Relaxed structures from a DFT study of Ga on Si's site at the 30° Shockley partial in Si (Fd-3m)

They can include metastable forms and reference structures, such as a clean host or a free molecule. Learned potentials proposed many of the starting structures, and made any amorphous part.

The defect in the perfect supercell (GaSi575, charge -1), relaxed in r2SCAN:
576
Lattice="20.0042 -18.8602 0 20.0042 18.8602 0 0 0 15.3993" pbc="T T T"
Si 20.004 -16.504 0
Si 22.226 -15.717 0
Si 15.559 -13.359 0
Si 22.227 -13.36 0
Si 17.781 -12.573 0
Si 24.449 -12.573 0
Si 11.113 -10.216 0
Si 17.782 -10.216 0
Si 24.451 -10.216 0.001
Si 13.336 -9.43 0
Si 20.005 -9.43 0
Si 13.336 -7.073 0
Si 20.004 -7.073 0
Si 26.664 -7.069 0.01
Si 8.891 -6.286 0
Si 15.559 -6.287 0
Si 22.226 -6.287 0
Si 8.891 -3.929 0
Si 15.559 -3.929 0
Si 22.229 -3.929 0
Si 4.444 -3.143 0
Si 11.113 -3.142 0
Si 17.782 -3.144 0
Si 24.452 -3.145 -0.001
Si 4.445 -0.786 0
Si 11.114 -0.785 0
Si 17.782 -0.787 0
Si 24.451 -0.787 0
Si 31.111 -0.779 0.009
Si 37.784 -0.789 -0.001
Si -0.002 -0.002 0
Si 6.668 0.001 0
Si 13.336 0.002 0
Si 20.005 0 0
Si 26.675 -0.002 -0.001
Si 6.669 2.358 0
Si 13.336 2.359 0
Si 20.004 2.358 0
Si 26.673 2.356 0
Si 33.34 2.356 0.001
Si 8.891 3.146 0
Si 15.559 3.145 -0.001
Si 22.227 3.143 0
Si 28.895 3.144 0
Si 35.563 3.144 0
Si 8.893 5.503 -0.001
Si 15.557 5.502 -0.001
Si 22.226 5.501 0
Si 28.894 5.501 0
Si 11.114 6.296 -0.001
Si 17.78 6.289 0
Si 24.449 6.287 0
Si 31.117 6.287 0
Si 17.778 8.647 -0.001
Si 24.449 8.645 0
Si 13.345 9.435 0.015
Si 20.002 9.431 0
Si 26.672 9.431 0
Si 13.347 11.78 0.015
Si 20.003 11.789 -0.001
Si 26.673 11.788 0
Si 15.557 12.562 0.015
Si 22.226 12.573 0
Si 22.225 14.931 -0.001
Si 17.773 15.713 -0.001
Si 18.892 -15.718 1.925
Si 18.892 -13.36 1.925
Si 25.563 -13.358 1.925
Si 14.447 -12.573 1.925
Si 21.115 -12.574 1.925
Si 14.447 -10.216 1.925
Si 21.115 -10.216 1.925
Si 27.787 -10.213 1.923
Si 10.002 -9.43 1.925
Si 16.67 -9.43 1.925
Si 23.337 -9.43 1.925
Si 10.003 -7.072 1.924
Si 16.67 -7.072 1.925
Si 23.331 -7.072 1.929
Si 30.012 -7.068 1.915
Si 12.225 -6.286 1.924
Si 18.893 -6.287 1.925
Si 25.551 -6.288 1.929
Si 32.244 -6.297 1.926
Si 5.556 -3.929 1.925
Si 12.225 -3.929 1.925
Si 18.894 -3.93 1.925
Si 25.563 -3.93 1.925
Si 32.226 -3.936 1.915
Si 7.779 -3.143 1.925
Si 14.447 -3.143 1.925
Si 21.117 -3.144 1.925
Si 27.789 -3.147 1.919
Si 34.449 -3.148 1.921
Si 1.111 -0.786 1.925
Si 7.779 -0.786 1.925
Si 14.448 -0.785 1.925
Si 21.116 -0.786 1.925
Si 27.785 -0.788 1.925
Si 34.45 -0.79 1.923
Si 3.333 0 1.925
Si 10.002 0.001 1.925
Si 16.671 0 1.924
Si 23.34 -0.001 1.924
Si 30.004 0.01 1.929
Si 36.672 -0.002 1.924
Si 3.335 2.358 1.925
Si 10.003 2.358 1.925
Si 16.671 2.357 1.924
Si 23.339 2.357 1.925
Si 30.003 2.364 1.929
Si 36.674 2.355 1.925
Si 5.557 3.145 1.925
Si 12.225 3.146 1.925
Si 18.893 3.144 1.925
Si 25.562 3.143 1.925
Si 32.228 3.144 1.925
Si 12.225 5.503 1.923
Si 18.892 5.502 1.924
Si 25.561 5.5 1.925
Si 32.229 5.501 1.925
Si 7.781 6.29 1.924
Si 14.452 6.279 1.931
Si 21.115 6.287 1.925
Si 27.783 6.288 1.925
Si 14.449 8.631 1.927
Si 21.114 8.645 1.924
Si 27.783 8.645 1.925
Si 10.005 9.434 1.921
Si 16.669 9.431 1.927
Si 23.337 9.43 1.925
Si 16.683 11.79 1.927
Si 23.339 11.788 1.924
Si 18.902 12.572 1.931
Si 25.561 12.574 1.924
Si 18.891 14.93 1.923
Si 21.113 15.716 1.925
Si 20.004 -16.504 3.85
Si 22.227 -15.717 3.85
Si 15.558 -13.361 3.85
Si 22.228 -13.359 3.85
Si 17.78 -12.574 3.85
Si 24.45 -12.572 3.85
Si 11.113 -10.216 3.85
Si 17.781 -10.216 3.85
Si 24.451 -10.215 3.85
Si 13.336 -9.43 3.85
Si 26.674 -9.429 3.849
Si 13.335 -7.072 3.85
Si 26.674 -7.071 3.849
Si 8.892 -6.286 3.849
Si 15.558 -6.286 3.849
Si 28.9 -6.289 3.844
Si 8.891 -3.929 3.85
Si 15.559 -3.929 3.85
Si 28.897 -3.931 3.848
Si 35.56 -3.931 3.847
Si 4.445 -3.143 3.85
Si 11.113 -3.143 3.85
Si 17.782 -3.144 3.849
Si 24.451 -3.144 3.85
Si 31.122 -3.147 3.844
Si 4.446 -0.785 3.85
Si 11.114 -0.786 3.85
Si 17.782 -0.788 3.849
Si 31.116 -0.788 3.849
Si 37.784 -0.788 3.849
Si -0.002 -0.001 3.85
Si 6.668 0.001 3.85
Si 13.336 0.001 3.85
Si 20.005 0 3.849
Si 26.673 -0.002 3.849
Si 33.34 -0.003 3.849
Si 6.669 2.359 3.85
Si 13.337 2.358 3.85
Si 20.005 2.357 3.849
Si 33.339 2.355 3.85
Si 8.892 3.146 3.85
Si 22.227 3.143 3.849
Si 35.562 3.142 3.85
Si 8.892 5.503 3.849
Si 22.227 5.501 3.849
Si 11.115 6.29 3.849
Si 24.45 6.287 3.849
Si 31.117 6.287 3.85
Si 11.114 8.648 3.847
Si 17.781 8.645 3.85
Si 24.45 8.644 3.849
Si 13.339 9.431 3.849
Si 26.672 9.432 3.849
Si 26.674 11.789 3.849
Si 15.559 12.57 3.849
Si 22.227 14.931 3.85
Si 17.779 15.714 3.849
Si 20.003 -9.431 3.85
Si 20.001 -7.073 3.852
Si 22.222 -6.287 3.853
Si 22.228 -3.929 3.85
Si 24.45 -0.786 3.85
Si 26.672 2.357 3.85
Si 15.562 3.138 3.852
Si 28.893 3.148 3.853
Si 15.561 5.494 3.853
Si 28.893 5.504 3.851
Si 17.782 6.287 3.851
Si 20.005 9.43 3.851
Si 13.332 11.791 3.854
Si 20.012 11.788 3.853
Si 22.233 12.573 3.852
Si 18.892 -15.718 5.775
Si 18.893 -13.36 5.775
Si 25.562 -13.358 5.775
Si 14.446 -12.574 5.775
Si 21.115 -12.574 5.775
Si 14.447 -10.216 5.775
Si 21.116 -10.216 5.775
Si 27.786 -10.213 5.775
Si 10.002 -9.429 5.775
Si 16.669 -9.43 5.775
Si 23.339 -9.43 5.775
Si 10.002 -7.072 5.775
Si 16.667 -7.073 5.775
Si 23.339 -7.072 5.775
Si 30.007 -7.07 5.775
Si 12.225 -6.286 5.775
Si 18.889 -6.287 5.775
Si 25.563 -6.288 5.775
Si 32.233 -6.289 5.775
Si 5.557 -3.928 5.775
Si 12.225 -3.929 5.775
Si 18.893 -3.929 5.775
Si 25.563 -3.93 5.775
Si 32.227 -3.93 5.775
Si 7.78 -3.143 5.775
Si 14.447 -3.143 5.775
Si 21.116 -3.143 5.775
Si 27.787 -3.146 5.775
Si 34.451 -3.147 5.775
Si 1.111 -0.786 5.775
Si 7.78 -0.785 5.775
Si 14.448 -0.786 5.775
Si 21.116 -0.786 5.775
Si 27.784 -0.788 5.775
Si 34.45 -0.789 5.775
Si 3.333 0 5.775
Si 10.003 0.001 5.775
Si 16.672 -0.004 5.775
Si 23.338 0 5.775
Si 30.008 -0.002 5.775
Si 36.672 -0.002 5.775
Si 3.335 2.358 5.775
Si 10.003 2.359 5.775
Si 16.673 2.351 5.775
Si 23.338 2.358 5.775
Si 30.006 2.356 5.775
Si 36.673 2.356 5.775
Si 5.557 3.145 5.775
Si 12.226 3.145 5.775
Si 18.894 3.142 5.775
Si 25.561 3.143 5.775
Si 32.229 3.142 5.775
Si 12.225 5.503 5.775
Si 18.894 5.5 5.775
Si 25.56 5.501 5.775
Si 32.228 5.5 5.775
Si 7.781 6.289 5.775
Si 14.449 6.286 5.775
Si 21.116 6.286 5.775
Si 27.782 6.291 5.775
Si 14.446 8.644 5.775
Si 21.117 8.644 5.775
Si 27.782 8.647 5.775
Si 10.005 9.432 5.775
Si 16.67 9.431 5.775
Si 23.339 9.43 5.775
Si 16.67 11.789 5.775
Si 23.345 11.788 5.775
Si 18.894 12.572 5.775
Si 25.565 12.574 5.775
Si 18.891 14.93 5.775
Si 21.114 15.716 5.775
Si 20.004 -16.504 7.7
Si 22.227 -15.717 7.7
Si 15.558 -13.361 7.7
Si 22.227 -13.359 7.7
Si 17.78 -12.574 7.699
Si 24.45 -12.573 7.7
Si 11.113 -10.216 7.7
Si 17.781 -10.216 7.699
Si 24.451 -10.215 7.7
Si 13.335 -9.43 7.7
Si 20.003 -9.431 7.699
Si 26.674 -9.429 7.701
Si 13.335 -7.072 7.7
Si 20.001 -7.073 7.698
Si 26.674 -7.071 7.701
Si 8.892 -6.286 7.7
Si 15.557 -6.286 7.7
Si 22.222 -6.287 7.697
Si 28.9 -6.289 7.705
Si 8.891 -3.929 7.7
Si 15.559 -3.929 7.7
Si 22.228 -3.929 7.699
Si 28.897 -3.931 7.702
Si 35.56 -3.931 7.702
Si 4.445 -3.143 7.7
Si 11.113 -3.143 7.7
Si 17.782 -3.144 7.7
Si 24.451 -3.144 7.7
Si 31.122 -3.147 7.705
Si 4.446 -0.785 7.7
Si 11.114 -0.785 7.7
Si 17.782 -0.787 7.701
Si 24.45 -0.786 7.699
Si 31.116 -0.788 7.701
Si 37.784 -0.788 7.7
Si -0.002 -0.001 7.7
Si 6.668 0.001 7.7
Si 13.336 0.001 7.7
Si 20.005 0 7.7
Si 26.673 -0.002 7.7
Si 33.339 -0.003 7.701
Si 6.669 2.359 7.7
Si 13.336 2.358 7.7
Si 20.005 2.357 7.7
Si 26.672 2.357 7.699
Si 33.339 2.355 7.7
Si 8.892 3.146 7.7
Si 15.561 3.139 7.697
Si 22.227 3.143 7.7
Si 28.893 3.148 7.697
Si 35.562 3.142 7.7
Si 8.892 5.503 7.7
Si 15.561 5.494 7.696
Si 22.227 5.501 7.7
Si 28.893 5.504 7.698
Si 11.115 6.29 7.7
Si 17.782 6.287 7.699
Si 24.45 6.287 7.7
Si 31.117 6.287 7.699
Si 11.114 8.648 7.702
Si 17.781 8.645 7.7
Si 24.45 8.644 7.7
Si 13.339 9.431 7.701
Si 20.005 9.43 7.699
Si 26.672 9.432 7.7
Si 13.332 11.791 7.696
Si 20.012 11.788 7.696
Si 26.674 11.789 7.701
Si 15.559 12.571 7.701
Si 22.232 12.573 7.697
Si 22.227 14.931 7.7
Si 17.779 15.714 7.7
Si 18.892 -15.718 9.624
Si 18.892 -13.36 9.624
Si 25.563 -13.358 9.625
Si 14.447 -12.573 9.624
Si 21.114 -12.574 9.624
Si 14.447 -10.216 9.624
Si 21.115 -10.216 9.624
Si 27.787 -10.213 9.626
Si 10.002 -9.43 9.625
Si 16.67 -9.43 9.624
Si 23.337 -9.43 9.624
Si 10.002 -7.072 9.625
Si 16.67 -7.072 9.624
Si 23.331 -7.072 9.62
Si 30.012 -7.067 9.634
Si 12.225 -6.286 9.625
Si 18.892 -6.287 9.625
Si 25.551 -6.288 9.62
Si 32.244 -6.297 9.624
Si 5.556 -3.929 9.625
Si 12.225 -3.929 9.625
Si 18.894 -3.93 9.625
Si 25.563 -3.93 9.624
Si 32.226 -3.936 9.634
Si 7.779 -3.143 9.625
Si 14.447 -3.143 9.625
Si 21.117 -3.144 9.625
Si 27.789 -3.147 9.63
Si 34.448 -3.148 9.629
Si 1.111 -0.786 9.624
Si 7.779 -0.786 9.625
Si 14.448 -0.785 9.625
Si 21.116 -0.786 9.625
Si 27.785 -0.788 9.624
Si 34.449 -0.79 9.626
Si 3.333 0 9.624
Si 10.002 0.001 9.625
Si 16.671 0 9.625
Si 23.34 -0.001 9.625
Si 30.004 0.01 9.621
Si 36.672 -0.002 9.625
Si 3.335 2.358 9.624
Si 10.003 2.358 9.625
Si 16.671 2.357 9.625
Si 23.339 2.357 9.625
Si 30.003 2.364 9.62
Si 36.673 2.355 9.625
Si 5.557 3.145 9.624
Si 12.225 3.146 9.625
Si 18.893 3.144 9.625
Si 25.562 3.143 9.625
Si 32.228 3.144 9.624
Si 12.225 5.503 9.626
Si 18.892 5.502 9.625
Si 25.561 5.501 9.625
Si 32.229 5.501 9.624
Si 7.781 6.29 9.625
Si 14.452 6.279 9.618
Si 21.115 6.287 9.625
Si 27.783 6.288 9.625
Si 14.449 8.631 9.622
Si 21.114 8.645 9.625
Si 27.783 8.645 9.625
Si 10.005 9.435 9.629
Si 16.669 9.431 9.623
Si 23.337 9.43 9.625
Si 16.683 11.791 9.622
Si 23.339 11.788 9.625
Si 18.902 12.572 9.618
Si 25.561 12.574 9.625
Si 18.891 14.93 9.626
Si 21.113 15.716 9.625
Si 20.004 -16.504 11.549
Si 22.226 -15.717 11.549
Si 15.559 -13.359 11.549
Si 22.227 -13.36 11.549
Si 17.781 -12.573 11.549
Si 24.449 -12.573 11.549
Si 11.113 -10.216 11.549
Si 17.782 -10.216 11.549
Si 24.451 -10.216 11.549
Si 13.336 -9.43 11.549
Si 20.005 -9.43 11.549
Si 13.336 -7.072 11.55
Si 20.004 -7.073 11.549
Si 26.664 -7.069 11.54
Si 8.891 -6.286 11.55
Si 15.559 -6.287 11.55
Si 22.226 -6.287 11.549
Si 8.891 -3.929 11.55
Si 15.559 -3.929 11.549
Si 22.229 -3.929 11.549
Si 4.443 -3.143 11.55
Si 11.113 -3.142 11.55
Si 17.782 -3.144 11.55
Si 4.445 -0.786 11.55
Si 11.114 -0.785 11.55
Si 17.782 -0.787 11.55
Si 24.451 -0.787 11.549
Si 31.112 -0.779 11.54
Si -0.002 -0.002 11.549
Si 6.667 0.001 11.549
Si 13.336 0.002 11.55
Si 20.005 0 11.55
Si 6.669 2.358 11.549
Si 20.004 2.358 11.55
Si 26.673 2.356 11.549
Si 33.34 2.356 11.549
Si 8.891 3.146 11.549
Si 22.227 3.143 11.55
Si 28.895 3.145 11.549
Si 35.563 3.144 11.549
Si 22.226 5.501 11.55
Si 28.894 5.502 11.549
Si 17.78 6.289 11.549
Si 24.449 6.287 11.549
Si 31.117 6.287 11.55
Si 24.449 8.645 11.55
Si 13.345 9.436 11.534
Si 20.002 9.431 11.549
Si 26.672 9.431 11.55
Si 13.346 11.78 11.536
Si 26.672 11.788 11.55
Si 15.557 12.563 11.534
Si 22.225 14.931 11.55
Si 17.773 15.713 11.55
Si 26.672 -9.429 11.551
Si 28.883 -6.297 11.559
Si 28.904 -3.936 11.551
Si 35.556 -3.936 11.556
Si 24.452 -3.145 11.55
Si 31.123 -3.129 11.559
Si 37.784 -0.788 11.55
Si 26.675 -0.002 11.55
Si 33.339 0 11.551
Si 13.336 2.359 11.55
Si 15.56 3.145 11.55
Si 8.892 5.503 11.55
Si 15.557 5.502 11.551
Si 11.114 6.296 11.55
Si 17.778 8.647 11.55
Si 11.117 8.654 11.556
Si 20.003 11.789 11.55
Si 22.226 12.573 11.55
Si 18.896 -15.712 13.474
Si 18.895 -13.356 13.474
Si 25.556 -13.366 13.474
Si 14.447 -12.574 13.474
Si 21.117 -12.571 13.474
Si 14.447 -10.216 13.474
Si 21.118 -10.214 13.474
Si 27.781 -10.228 13.474
Si 10.002 -9.43 13.474
Si 16.67 -9.43 13.474
Si 23.34 -9.429 13.474
Si 29.989 -9.424 13.474
Si 10.002 -7.072 13.474
Si 16.67 -7.073 13.474
Si 23.34 -7.071 13.474
Si 29.987 -7.079 13.474
Si 12.225 -6.286 13.474
Si 18.892 -6.287 13.474
Si 25.562 -6.289 13.474
Ga 32.23 -6.287 13.476
Si 5.556 -3.929 13.474
Si 12.225 -3.929 13.474
Si 18.894 -3.93 13.474
Si 25.565 -3.93 13.474
Si 32.229 -3.909 13.474
Si 7.779 -3.142 13.474
Si 14.448 -3.143 13.474
Si 21.117 -3.144 13.474
Si 27.79 -3.147 13.474
Si 34.44 -3.129 13.474
Si 1.109 -0.789 13.474
Si 7.78 -0.785 13.474
Si 14.448 -0.785 13.474
Si 21.117 -0.786 13.474
Si 27.786 -0.789 13.474
Si 34.462 -0.779 13.474
Si 3.331 -0.002 13.474
Si 10.002 0.002 13.474
Si 16.671 0 13.474
Si 23.34 -0.001 13.474
Si 30.009 0 13.474
Si 36.678 0.009 13.474
Si 3.331 2.354 13.474
Si 10.003 2.359 13.474
Si 16.67 2.357 13.474
Si 23.339 2.357 13.474
Si 30.006 2.357 13.474
Si 36.679 2.363 13.474
Si 5.553 3.139 13.474
Si 12.225 3.148 13.475
Si 18.893 3.144 13.474
Si 25.562 3.143 13.474
Si 32.229 3.142 13.474
Si 12.225 5.506 13.474
Si 18.891 5.502 13.474
Si 25.561 5.501 13.474
Si 32.229 5.5 13.474
Si 7.772 6.279 13.475
Si 14.447 6.295 13.474
Si 21.115 6.288 13.474
Si 27.783 6.288 13.474
Si 21.114 8.645 13.474
Si 27.783 8.645 13.474
Si 14.439 8.653 13.474
Si 16.665 9.434 13.475
Si 23.337 9.43 13.474
Si 16.659 11.792 13.474
Si 23.339 11.788 13.474
Si 18.884 12.57 13.474
Si 25.561 12.574 13.475
Si 18.888 14.929 13.474
Si 21.11 15.714 13.474
Si 26.672 -9.429 15.398
Si 28.883 -6.297 15.389
Si 28.904 -3.936 15.397
Si 35.555 -3.937 15.393
Si 31.123 -3.129 15.389
Si 33.339 -0.001 15.397
Si 11.117 8.654 15.393
